Relaxed structures from a DFT study of the etch step (*Si)SiI3 → *SiI + SiI2(g) (SiI2 leaving) on Si(111), with one H on each top Si atom

They can include metastable forms, forms that only their symmetry keeps from distorting, and reference structures, such as a clean host or a free molecule. Many lattices were held, and may come from another functional. Learned potentials proposed many of the starting structures, and made any amorphous part.

A slab (17 H, 3 I and 55 Si atoms), relaxed in r2SCAN+rVV10 with the first 27 atoms held:
75
Lattice="11.531 0 0 -5.7655 9.9861 0 0 0 27.5" pbc="T T F"
H 1.922 1.11 6
H 5.765 1.11 6
H 9.609 1.11 6
H 0 4.438 6
H 3.844 4.438 6
H 7.687 4.438 6
H -1.922 7.767 6
H 1.922 7.767 6
H 5.766 7.767 6
Si 1.922 1.11 7.496
Si 5.765 1.11 7.496
Si 9.609 1.11 7.496
Si 0 4.438 7.496
Si 3.844 4.438 7.496
Si 7.687 4.438 7.496
Si -1.922 7.767 7.496
Si 1.922 7.767 7.496
Si 5.766 7.767 7.496
Si 0 0 8.28
Si 3.844 0 8.28
Si 7.687 0 8.28
Si -1.922 3.329 8.28
Si 1.922 3.329 8.28
Si 5.766 3.329 8.28
Si -3.844 6.657 8.28
Si 0 6.657 8.28
Si 3.844 6.657 8.28
Si 3.844 0.011 10.63
Si -1.922 3.332 10.617
Si 1.929 3.332 10.637
Si 5.759 3.332 10.638
Si 3.845 6.649 10.637
Si 0.012 6.651 10.63
Si 7.677 6.651 10.63
Si -5.763 9.984 10.616
Si 1.919 9.984 10.617
Si 0 2.218 11.387
Si 7.689 2.218 11.388
Si -1.92 5.552 11.391
Si -3.839 8.873 11.392
Si -0.003 8.873 11.392
Si 3.844 8.877 11.387
Si 3.844 2.227 11.457
Si 1.931 5.542 11.459
Si 5.758 5.543 11.46
Si -0.006 2.213 13.722
Si 7.696 2.213 13.724
Si -1.92 5.551 13.729
Si -3.837 8.871 13.73
Si -0.002 8.872 13.73
Si 3.845 8.883 13.722
Si 3.845 2.212 13.837
Si 1.919 5.548 13.839
Si 5.77 5.548 13.84
Si 1.892 1.091 14.509
Si 5.799 1.091 14.512
Si 9.611 1.107 14.495
Si -0.029 4.416 14.511
Si 7.72 4.417 14.513
Si -1.919 7.764 14.507
Si 1.927 7.801 14.513
Si 5.765 7.801 14.512
Si 3.844 4.436 14.646
H 1.793 1.04 15.995
H 5.897 1.04 15.998
H 9.613 1.105 15.99
H -0.126 4.353 15.996
H 7.817 4.356 15.998
H -1.919 7.764 16.002
H 1.934 7.917 15.998
H 5.76 7.917 15.997
Si 3.838 4.437 17.057
I 3.841 2.181 18.044
I 1.879 5.561 18.041
I 5.789 5.568 18.048

A slab (17 H, 3 I and 55 Si atoms), relaxed in r2SCAN+rVV10 with the first 27 atoms held:
75
Lattice="11.531 0 0 -5.7655 9.9861 0 0 0 27.5" pbc="T T F"
H 1.922 1.11 6
H 5.765 1.11 6
H 9.609 1.11 6
H 0 4.438 6
H 3.844 4.438 6
H 7.687 4.438 6
H -1.922 7.767 6
H 1.922 7.767 6
H 5.766 7.767 6
Si 1.922 1.11 7.496
Si 5.765 1.11 7.496
Si 9.609 1.11 7.496
Si 0 4.438 7.496
Si 3.844 4.438 7.496
Si 7.687 4.438 7.496
Si -1.922 7.767 7.496
Si 1.922 7.767 7.496
Si 5.766 7.767 7.496
Si 0 0 8.28
Si 3.844 0 8.28
Si 7.687 0 8.28
Si -1.922 3.329 8.28
Si 1.922 3.329 8.28
Si 5.766 3.329 8.28
Si -3.844 6.657 8.28
Si 0 6.657 8.28
Si 3.844 6.657 8.28
Si 0 0 10.628
Si 7.688 0.003 10.63
Si 1.92 3.326 10.627
Si 5.77 3.327 10.631
Si 9.607 3.326 10.63
Si -3.84 6.66 10.627
Si -0.002 6.656 10.62
Si 3.845 6.66 10.628
Si -1.922 9.982 10.626
Si 0 2.217 11.418
Si 3.845 2.217 11.407
Si 7.688 2.219 11.432
Si -1.919 5.546 11.408
Si 1.922 5.548 11.4
Si 5.769 5.549 11.406
Si -3.844 8.877 11.418
Si 0.002 8.871 11.401
Si 3.844 8.878 11.417
Si 1.904 5.559 13.749
Si -0.002 8.864 13.744
Si 0.002 2.216 13.769
Si 3.843 2.19 13.76
Si 7.685 2.219 13.791
Si -1.918 5.549 13.753
Si 5.788 5.562 13.759
Si -3.84 8.874 13.769
Si 3.845 8.878 13.769
Si 3.846 4.436 14.425
Si 1.917 1.104 14.542
Si 5.766 1.086 14.523
Si 9.612 1.109 14.538
Si -0.002 4.435 14.528
Si 7.7 4.445 14.537
Si -1.918 7.762 14.529
Si 1.922 7.772 14.527
Si 5.765 7.774 14.539
H 5.726 1.021 16.013
H 1.93 1.105 16.036
H 9.628 1.1 16.032
H 0.003 4.451 16.022
H 7.719 4.499 16.029
H -1.908 7.76 16.023
H 1.903 7.767 16.021
H 5.771 7.765 16.033
I 3.752 4.513 16.939
Si 6.139 2.932 17.991
I 4.738 1.203 19.177
I 6.626 4.621 19.791
